Relaxed crystal structures

La5O2NS4 (C2/m), relaxed in r2SCAN:
{"group": "C2/m", "cell": {"a": 15.784, "b": 4.097, "c": 16.79, "beta": 101.04}, "sites": [["La", "4i", 0.0165, 0, 0.1673], ["La", "4i", 0.0778, 0, 0.5933], ["La", "4i", 0.2667, 0, 0.2064], ["La", "4i", 0.3592, 0, 0.5859], ["La", "4i", 0.3756, 0, 0.9755], ["O", "4i", 0.1379, 0, 0.0964], ["O", "4i", 0.4966, 0, 0.0857], ["N", "4i", 0.0728, 0, 0.4504], ["S", "4i", 0.1785, 0, 0.9005], ["S", "4i", 0.2869, 0, 0.4058], ["S", "4i", 0.3424, 0, 0.7567], ["S", "4i", 0.453, 0, 0.2836]]}

La2O2S (P-3m1), relaxed in r2SCAN:
{"group": "P-3m1", "cell": {"a": 4.059, "c": 6.962}, "sites": [["La", "2d", "1/3", "2/3", 0.2807], ["O", "2d", "1/3", "2/3", 0.6277], ["S", "1a", 0, 0, 0]]}

La2AlO3N (I4mm), relaxed in r2SCAN:
{"group": "I4mm", "cell": {"a": 3.774, "c": 12.742}, "sites": [["La", "2a", 0, 0, 0.345], ["La", "2a", 0, 0, 0.6328], ["Al", "2a", 0, 0, -0.005], ["N", "2a", 0, 0, 0.156], ["O", "2a", 0, 0, 0.8267], ["O", "4b", 0, 0.5, 0.9847]]}

Ba3La9O15N (Pm), relaxed in r2SCAN:
{"group": "Pm", "cell": {"a": 10.674, "b": 3.676, "c": 12.601, "beta": 89.9}, "sites": [["La", "1a", 0.7492, 0, 0.6457], ["Ba", "1b", 0.7509, 0.5, 0.1521], ["Ba", "1b", 0.2557, 0.5, 0.3602], ["Ba", "1a", 0.2498, 0, 0.8617], ["La", "1a", 0.4289, 0, 0.1211], ["La", "1b", 0.0711, 0.5, 0.6204], ["La", "1b", 0.5717, 0.5, 0.8871], ["La", "1a", 0.9294, 0, 0.3877], ["La", "1a", 0.4202, 0, 0.6201], ["La", "1b", 0.0867, 0.5, 0.1137], ["La", "1b", 0.5901, 0.5, 0.4001], ["La", "1a", 0.9094, 0, 0.8918], ["O", "1a", 0.2157, 0, 0.1841], ["O", "1b", 0.2796, 0.5, 0.6863], ["O", "1b", 0.7798, 0.5, 0.8123], ["O", "1a", 0.7186, 0, 0.3271], ["O", "1a", 0.1247, 0, 0.4894], ["O", "1b", 0.3675, 0.5, 0.9924], ["O", "1b", 0.8658, 0.5, 0.5234], ["O", "1a", 0.6337, 0, 0.0186], ["O", "1a", 0.4906, 0, 0.8001], ["O", "1b", 0.9925, 0.5, 0.2862], ["O", "1b", 0.4942, 0.5, 0.2224], ["O", "1a", 0.9799, 0, 0.7098], ["O", "1a", 0.4329, 0, 0.4298], ["O", "1b", 0.0604, 0.5, 0.9199], ["N", "1b", 0.593, 0.5, 0.5974], ["O", "1a", 0.9343, 0, 0.0811]]}

La4O4NF (P2/m), relaxed in r2SCAN:
{"group": "P2/m", "cell": {"a": 6.881, "b": 3.963, "c": 6.223, "beta": 91}, "sites": [["La", "2m", 0.3193, 0, 0.2676], ["La", "2n", 0.8434, 0.5, 0.236], ["O", "2m", 0.3428, 0, 0.6592], ["O", "2n", 0.8297, 0.5, 0.6323], ["N", "1a", 0, 0, 0], ["F", "1e", 0.5, 0.5, 0]]}

La3ThO5N (P21/m), relaxed in r2SCAN:
{"group": "P2_1/m", "cell": {"a": 6.795, "b": 7.765, "c": 6.246, "beta": 89.61}, "sites": [["Th", "2e", 0.8381, 0.25, 0.236], ["La", "2e", 0.841, 0.75, 0.246], ["La", "4f", 0.3311, -0.0021, 0.2487], ["O", "4f", 0.3317, 0.9939, 0.6475], ["O", "2e", 0.8339, 0.25, 0.6231], ["O", "2e", 0.8378, 0.75, 0.6459], ["O", "2e", 0.5317, 0.25, 0.0055], ["N", "2a", 0, 0, 0]]}

La6Nd2O10NF (P2/m), relaxed in r2SCAN:
{"group": "P2/m", "cell": {"a": 6.836, "b": 3.918, "c": 12.252, "beta": 90.12}, "sites": [["La", "2m", 0.3174, 0, 0.126], ["Nd", "2n", 0.8474, 0.5, 0.1244], ["La", "2m", 0.6631, 0, 0.3711], ["La", "2n", 0.1667, 0.5, 0.3823], ["O", "2m", 0.6568, 0, 0.1701], ["O", "2n", 0.1694, 0.5, 0.183], ["O", "2m", 0.3302, 0, 0.3249], ["O", "2n", 0.8345, 0.5, 0.3212], ["O", "1c", 0, 0, 0.5], ["O", "1h", 0.5, 0.5, 0.5], ["N", "1a", 0, 0, 0], ["F", "1e", 0.5, 0.5, 0]]}

La8O8NS2F (P2/m), relaxed in r2SCAN:
{"group": "P2/m", "cell": {"a": 6.963, "b": 4.021, "c": 13.101, "beta": 90.37}, "sites": [["La", "2m", 0.3159, 0, 0.1183], ["La", "2n", 0.8438, 0.5, 0.1136], ["La", "2m", 0.6639, 0, 0.3454], ["La", "2n", 0.166, 0.5, 0.3539], ["O", "2m", 0.653, 0, 0.1591], ["O", "2n", 0.1726, 0.5, 0.1676], ["O", "2m", 0.328, 0, 0.3026], ["O", "2n", 0.834, 0.5, 0.2992], ["S", "1c", 0, 0, 0.5], ["S", "1h", 0.5, 0.5, 0.5], ["N", "1a", 0, 0, 0], ["F", "1e", 0.5, 0.5, 0]]}

La6Ac2O10NF (P2/m), relaxed in r2SCAN:
{"group": "P2/m", "cell": {"a": 6.964, "b": 3.968, "c": 12.399, "beta": 89.92}, "sites": [["Ac", "2m", 0.3188, 0, 0.1286], ["La", "2n", 0.8469, 0.5, 0.1292], ["La", "2m", 0.6625, 0, 0.3758], ["La", "2n", 0.1652, 0.5, 0.3862], ["O", "2m", 0.6627, 0, 0.1775], ["O", "2n", 0.1645, 0.5, 0.1904], ["O", "2m", 0.331, 0, 0.3305], ["O", "2n", 0.8336, 0.5, 0.329], ["O", "1c", 0, 0, 0.5], ["O", "1h", 0.5, 0.5, 0.5], ["N", "1a", 0, 0, 0], ["F", "1e", 0.5, 0.5, 0]]}

La6Nd2O10NF (P2/m), no spin, relaxed in r2SCAN:
{"group": "P2/m", "cell": {"a": 6.796, "b": 3.948, "c": 12.27, "beta": 90.71}, "sites": [["Nd", "2m", 0.3144, 0, 0.131], ["La", "2n", 0.8417, 0.5, 0.1214], ["La", "2m", 0.6645, 0, 0.3717], ["La", "2n", 0.1679, 0.5, 0.3823], ["O", "2m", 0.6504, 0, 0.1717], ["O", "2n", 0.1749, 0.5, 0.1822], ["O", "2m", 0.3273, 0, 0.325], ["O", "2n", 0.8336, 0.5, 0.3226], ["O", "1c", 0, 0, 0.5], ["O", "1h", 0.5, 0.5, 0.5], ["N", "1a", 0, 0, 0], ["F", "1e", 0.5, 0.5, 0]]}

La6Ac2O10NF (P2/m), no spin, relaxed in r2SCAN:
{"group": "P2/m", "cell": {"a": 6.924, "b": 3.997, "c": 12.392, "beta": 90.47}, "sites": [["La", "2m", 0.316, 0, 0.1269], ["La", "2n", 0.8438, 0.5, 0.1208], ["Ac", "2m", 0.666, 0, 0.3744], ["La", "2n", 0.1649, 0.5, 0.377], ["O", "2m", 0.6526, 0, 0.1694], ["O", "2n", 0.1735, 0.5, 0.1797], ["O", "2m", 0.3206, 0, 0.324], ["O", "2n", 0.8422, 0.5, 0.318], ["O", "1c", 0, 0, 0.5], ["O", "1h", 0.5, 0.5, 0.5], ["N", "1a", 0, 0, 0], ["F", "1e", 0.5, 0.5, 0]]}

La2O2Te (I4/mmm), relaxed in BEEF-vdW:
{"group": "I4/mmm", "cell": {"a": 4.158, "c": 13.241}, "sites": [["La", "4e", 0, 0, 0.3408], ["O", "4d", 0, 0.5, 0.25], ["Te", "2a", 0, 0, 0]]}

La6Ac2O10NF (Pm), relaxed in r2SCAN:
{"group": "Pm", "cell": {"a": 6.975, "b": 4.012, "c": 12.229, "beta": 90.04}, "sites": [["La", "1a", 0.324, 0, 0.129], ["La", "1a", 0.6759, 0, 0.8748], ["La", "1b", 0.8427, 0.5, 0.1256], ["La", "1b", 0.1526, 0.5, 0.8824], ["Ac", "1a", 0.6665, 0, 0.3798], ["Ac", "1a", 0.3295, 0, 0.6247], ["La", "1b", 0.1636, 0.5, 0.3691], ["La", "1b", 0.8345, 0.5, 0.6252], ["O", "1a", 0.6625, 0, 0.1697], ["O", "1a", 0.3365, 0, 0.8388], ["N", "1b", 0.1673, 0.5, 0.1715], ["O", "1b", 0.8271, 0.5, 0.8252], ["O", "1a", 0.3276, 0, 0.328], ["O", "1a", 0.6723, 0, 0.6811], ["O", "1b", 0.8361, 0.5, 0.3221], ["O", "1b", 0.1577, 0.5, 0.688], ["O", "1a", -0.0058, 0, 0.5072], ["O", "1b", 0.5045, 0.5, 0.5072], ["O", "1a", 0.9827, 0, 0.9886], ["F", "1b", 0.5126, 0.5, 0.9932]]}
